Relaxed structures: P-6m2 NbN(10-11) on P63/mmc AlTi4N3(0001)

4 cells of NbN(10-11) on 6 of AlTi4N3(0001), with [1-210] along [11-20]; the film is strained by +1.0% and +0.7% in the plane and −0.4% along its normal. The learned potential PET-MAD placed the film on the substrate, for up to three pairs of terminations. DFT then relaxed up to 6 Å on each side of the interface, with the rest of the substrate held and the rest of the film rigid, and the same atoms of each slab alone.

The interface (6 Al, 46 N, 28 Nb and 24 Ti atoms), relaxed in r2SCAN+rVV10:
104
Lattice="2.9785 0 0 0 15.4766 0 0 0 38.4" pbc="T T F"
Al 1.485 0.855 7.538
Al 2.974 3.435 7.538
Al 1.485 6.014 7.538
Al 2.974 8.594 7.538
Al 1.485 11.173 7.538
Al 2.974 13.752 7.538
Ti 2.974 -0.001 9.759
Ti 1.485 2.578 9.759
Ti 2.974 5.157 9.759
Ti 1.485 7.737 9.759
Ti 2.974 10.316 9.759
Ti 1.485 12.896 9.759
N 2.975 1.719 10.912
N 1.486 4.298 10.912
N 2.975 6.878 10.912
N 1.486 9.457 10.912
N 2.975 12.037 10.912
N 1.486 14.616 10.912
Ti 1.482 0.859 12.108
Ti 2.972 3.438 12.108
Ti 1.482 6.018 12.108
Ti 2.972 8.597 12.108
Ti 1.482 11.177 12.108
Ti 2.972 13.756 12.108
N 0.001 0.011 13.349
N 2.943 5.161 13.335
N 1.476 7.749 13.35
N 1.512 12.899 13.334
N 1.46 2.561 13.361
N 0.017 10.299 13.361
Ti 1.435 4.277 14.569
Ti 2.959 6.891 14.594
Ti 0.043 12.015 14.569
Ti 1.496 14.63 14.593
Ti 2.924 1.73 14.672
Ti 1.532 9.469 14.672
N 1.424 6.04 15.73
N 0.053 13.778 15.73
N 2.866 3.408 15.847
N 1.589 11.146 15.846
N 1.43 0.859 15.866
N 0.047 8.598 15.866
Ti 2.86 5.161 16.773
Ti 1.595 12.9 16.772
Ti 1.514 7.698 17.044
Ti 2.941 15.435 17.046
Ti 1.284 2.589 17.125
Ti 0.194 10.33 17.126
Nb 0.864 5.228 19.27
Nb 0.616 12.966 19.269
Nb 2.385 1.398 19.366
Nb 2.072 9.136 19.366
N 0.891 3.051 19.616
N 2.147 6.975 19.635
N 0.588 10.789 19.615
N 2.311 14.714 19.634
Nb 2.311 3.535 21.2
Nb 0.692 7.4 21.191
Nb 2.146 11.274 21.2
Nb 0.787 15.139 21.191
N 0.755 5.189 21.533
N 0.725 12.928 21.533
N 2.285 1.326 21.558
N 2.172 9.065 21.558
Nb 0.769 1.821 23.118
Nb 2.227 5.688 23.109
Nb 0.71 9.56 23.118
Nb 2.231 13.427 23.109
N 2.247 3.472 23.428
N 0.727 7.342 23.429
N 2.21 11.21 23.428
N 0.752 15.081 23.429
Nb 2.228 0.112 25.009
Nb 0.739 3.981 25.009
Nb 2.228 7.85 25.009
Nb 0.739 11.719 25.009
N 0.741 1.76 25.328
N 2.23 5.629 25.328
N 0.741 9.498 25.328
N 2.23 13.368 25.328
Nb 2.229 2.278 26.909
Nb 0.74 6.147 26.909
Nb 2.229 10.016 26.909
Nb 0.74 13.885 26.909
N 2.23 0.05 27.222
N 0.741 3.919 27.222
N 2.23 7.788 27.222
N 0.741 11.657 27.222
Nb 0.741 0.559 28.828
Nb 2.23 4.428 28.828
Nb 0.741 8.297 28.828
Nb 2.23 12.166 28.828
N 2.23 2.22 29.128
N 0.741 6.09 29.128
N 2.23 9.959 29.128
N 0.741 13.828 29.128
Nb 0.743 2.789 30.695
Nb 2.232 6.658 30.695
Nb 0.743 10.527 30.695
Nb 2.232 14.396 30.695
N 0.741 0.385 30.944
N 2.23 4.254 30.944
N 0.741 8.123 30.944
N 2.23 11.992 30.944

The strained slab of P-6m2 NbN(10-11) alone (28 N and 28 Nb atoms), relaxed in r2SCAN+rVV10:
56
Lattice="2.9785 0 0 0 15.4766 0 0 0 25.6" pbc="T T F"
Nb 2.227 1.353 6.997
Nb 0.738 5.222 6.997
Nb 2.227 9.091 6.997
Nb 0.738 12.96 6.997
N 0.738 3.065 7.314
N 2.227 6.934 7.314
N 0.738 10.804 7.314
N 2.227 14.673 7.314
Nb 2.227 3.533 8.841
Nb 0.738 7.402 8.841
Nb 2.227 11.271 8.841
Nb 0.738 15.141 8.841
N 2.227 1.328 9.142
N 0.738 5.197 9.142
N 2.227 9.066 9.142
N 0.738 12.936 9.142
Nb 0.738 1.82 10.751
Nb 2.227 5.689 10.751
Nb 0.738 9.559 10.751
Nb 2.227 13.428 10.751
N 2.227 3.474 11.065
N 0.738 7.344 11.064
N 2.227 11.213 11.065
N 0.738 15.082 11.064
Nb 2.227 0.117 12.645
Nb 0.737 3.986 12.645
Nb 2.227 7.855 12.645
Nb 0.737 11.725 12.645
N 0.739 1.766 12.965
N 2.228 5.635 12.965
N 0.739 9.504 12.965
N 2.228 13.373 12.965
Nb 2.227 2.283 14.545
Nb 0.738 6.152 14.545
Nb 2.227 10.021 14.545
Nb 0.738 13.89 14.545
N 2.228 0.055 14.858
N 0.739 3.924 14.858
N 2.228 7.793 14.858
N 0.739 11.662 14.858
Nb 0.739 0.564 16.464
Nb 2.228 4.433 16.464
Nb 0.739 8.302 16.464
Nb 2.228 12.171 16.464
N 2.228 2.226 16.764
N 0.739 6.095 16.764
N 2.228 9.964 16.764
N 0.739 13.833 16.764
Nb 0.741 2.794 18.332
Nb 2.23 6.663 18.332
Nb 0.741 10.533 18.332
Nb 2.23 14.402 18.332
N 0.739 0.39 18.58
N 2.228 4.259 18.58
N 0.739 8.129 18.58
N 2.228 11.998 18.58

The interface (6 Al, 46 N, 28 Nb and 24 Ti atoms), relaxed in r2SCAN+rVV10:
104
Lattice="2.9785 0 0 0 15.4766 0 0 0 38.4" pbc="T T F"
Ti 1.491 2.573 7.613
Ti 0.002 5.153 7.613
Ti 1.491 7.732 7.613
Ti 0.002 10.312 7.613
Ti 1.491 12.891 7.613
Ti 0.002 15.47 7.613
N 1.49 0.859 8.746
N 0.001 3.439 8.746
N 1.49 6.018 8.746
N 0.001 8.598 8.746
N 1.49 11.177 8.746
N 0.001 13.756 8.746
Ti 0.001 1.719 9.977
Ti 1.49 4.298 9.977
Ti 0.001 6.878 9.977
Ti 1.49 9.457 9.977
Ti 0.001 12.036 9.977
Ti 1.49 14.616 9.977
N 0.004 -0.001 11.216
N 1.493 2.578 11.216
N 0.004 5.158 11.216
N 1.493 7.737 11.216
N 0.004 10.316 11.216
N 1.493 12.896 11.216
Ti 0.004 3.437 12.443
Ti 1.493 0.85 12.454
Ti 1.493 6.025 12.482
Ti 0.004 8.579 12.505
Ti 1.493 11.191 12.456
Ti 0.004 13.763 12.475
N 0.004 1.702 13.619
N 1.493 4.283 13.627
N 0.004 6.875 13.712
N 1.493 9.436 13.691
N 0.004 12.069 13.665
N 1.493 14.654 13.682
Ti 0.004 0.012 14.831
Ti 1.493 2.521 14.755
Ti 0.004 5.124 14.793
Ti 0.004 10.344 14.785
Ti 1.493 12.951 14.811
Ti 1.493 7.71 14.97
Al 1.493 4.047 16.899
Al 1.493 11.352 16.894
Al 0.005 1.664 17.03
Al 0.004 8.962 17.081
Al 0.004 13.778 17.252
Al 0.004 6.28 17.383
Nb 1.493 0.156 19.125
Nb 0.004 3.85 19.22
Nb 1.493 7.859 19.222
Nb 0.004 11.457 19.221
N 0.004 13.814 19.338
N 0.004 6.109 19.489
N 1.493 2.255 19.68
N 1.493 9.947 19.75
Nb 1.493 13.344 20.969
Nb 0.004 1.74 21.111
Nb 1.493 5.617 21.054
Nb 0.004 9.467 21.171
N 1.493 0.069 21.345
N 0.004 3.972 21.419
N 1.493 7.803 21.445
N 0.004 11.719 21.394
Nb 1.493 3.458 22.997
Nb 0.004 7.299 23.003
Nb 1.493 11.215 22.998
Nb 0.004 15.036 22.958
N 0.004 1.791 23.309
N 1.493 5.663 23.299
N 0.004 9.547 23.335
N 1.493 13.415 23.27
Nb 1.493 1.285 24.884
Nb 0.004 5.154 24.884
Nb 1.493 9.023 24.884
Nb 0.004 12.892 24.884
N 1.494 3.506 25.204
N 0.005 7.375 25.204
N 1.494 11.244 25.204
N 0.005 15.113 25.204
Nb 0.004 2.988 26.784
Nb 1.493 6.857 26.784
Nb 0.004 10.726 26.784
Nb 1.493 14.596 26.784
N 1.495 1.347 27.097
N 0.005 5.216 27.097
N 1.495 9.085 27.097
N 0.005 12.954 27.097
Nb 0.005 0.838 28.703
Nb 1.494 4.707 28.703
Nb 0.005 8.576 28.703
Nb 1.494 12.445 28.703
N 0.005 3.045 29.003
N 1.494 6.914 29.003
N 0.005 10.784 29.003
N 1.494 14.653 29.003
Nb 1.496 2.477 30.571
Nb 0.007 6.346 30.571
Nb 1.496 10.215 30.571
Nb 0.007 14.084 30.571
N 0.005 1.012 30.819
N 1.494 4.881 30.819
N 0.005 8.75 30.819
N 1.494 12.619 30.819
